Relaxed structures from a DFT study of the aqueous oxidation of the Si-Si bond of Si(OSiH3)3-SiH3 (a cluster model of silicon under its native oxide) by H2O2; 3 further explicit waters

They can include metastable forms and fragments. Learned potentials proposed many of the starting structures.

The reactants' complex (20 H, 8 O and 5 Si atoms, singlet), relaxed in B3LYP-D4 in a continuum of water:
33
pbc="F F F"
Si 1.387 2.687 -1.712
O 1.502 1.044 -1.585
Si 1.464 -0.304 -0.685
O 1.639 0.098 0.899
Si 2.723 0.122 2.157
O -0.058 -0.92 -0.833
Si -0.921 -2.251 -0.323
Si 3.09 -1.823 -1.396
O -2.324 1.663 -0.845
O -1.795 0.998 -2.006
O -4.244 0.049 0.045
O -2.964 -0.284 2.438
O -0.95 1.366 1.585
H 0.515 3.22 -0.641
H 2.743 3.27 -1.589
H 0.823 3.008 -3.042
H 3.733 -0.941 1.941
H 1.966 -0.123 3.404
H 3.382 1.446 2.207
H -2.283 -2.124 -0.88
H -0.959 -2.28 1.156
H -0.259 -3.474 -0.833
H 4.437 -1.216 -1.244
H 3.014 -3.06 -0.577
H 2.856 -2.161 -2.822
H -1.162 0.35 -1.623
H -3.089 1.071 -0.572
H -3.836 -0.167 0.923
H -1.317 1.514 0.685
H -2.624 -1.18 2.581
H -4.229 -0.785 -0.45
H -0.094 0.927 1.434
H -2.169 0.259 2.202

The products' complex (20 H, 8 O and 5 Si atoms, singlet), relaxed in B3LYP-D4 in a continuum of water:
33
pbc="F F F"
Si -0.602 -0.397 -3.374
O -0.105 -0.198 -1.799
Si -0.447 0.753 -0.521
O -1.448 1.919 -1.018
Si -2.557 3.101 -0.709
O -1.151 -0.142 0.641
Si -2.49 -1.092 0.894
Si 1.829 2.516 0.79
O 1.905 -2.088 -0.802
O 0.925 1.343 0.067
O 3.218 -0.652 1.159
O 0.411 -3.278 1.206
O 0.902 -0.965 2.651
H -2.07 -0.595 -3.407
H 0.095 -1.592 -3.893
H -0.237 0.802 -4.163
H -1.879 4.417 -0.746
H -3.6 3.037 -1.757
H -3.159 2.879 0.626
H -2.513 -2.192 -0.096
H -2.397 -1.624 2.269
H -3.706 -0.258 0.743
H 1.958 2.22 2.233
H 1.151 3.823 0.608
H 3.161 2.547 0.148
H 1.281 -1.487 -1.249
H 3.945 -1.21 1.473
H 1.761 -0.785 2.198
H 2.829 -1.146 0.395
H 0.812 -4.063 1.609
H 1.349 -2.588 -0.158
H 0.579 -2.542 1.844
H 0.248 -0.463 2.136

An intermediate (20 H, 8 O and 5 Si atoms, singlet), relaxed in B3LYP-D4 in a continuum of water:
33
pbc="F F F"
Si -1.708 0.923 -1.201
O -0.393 0.038 -0.75
Si 0.071 -0.909 0.572
O -0.037 -2.421 -0.292
Si -0.2 -2.812 -1.869
O -1.224 -1.266 1.577
Si -2.326 -2.493 1.562
Si 2.344 -1.387 0.987
O 0.368 0.598 1.635
O -0.849 1.359 1.933
O 0.198 4.481 0.475
O 1.76 2.425 0.575
O 1.884 1.351 -1.779
H -2.908 0.506 -0.439
H -1.464 2.371 -0.996
H -1.939 0.688 -2.647
H -0.121 -4.29 -1.993
H 0.879 -2.213 -2.7
H -1.506 -2.367 -2.423
H -3.016 -2.597 0.254
H -1.697 -3.793 1.894
H -3.329 -2.166 2.605
H 3.019 -1.72 -0.299
H 2.416 -2.607 1.842
H 3.166 -0.34 1.653
H -1.439 0.631 2.217
H 1.206 1.674 1.047
H 0.575 5.241 0.003
H 2.657 0.79 -1.951
H 1.908 2.083 -0.373
H -0.598 4.242 -0.03
H 1.143 0.732 -1.606
H 1.162 3.25 0.515
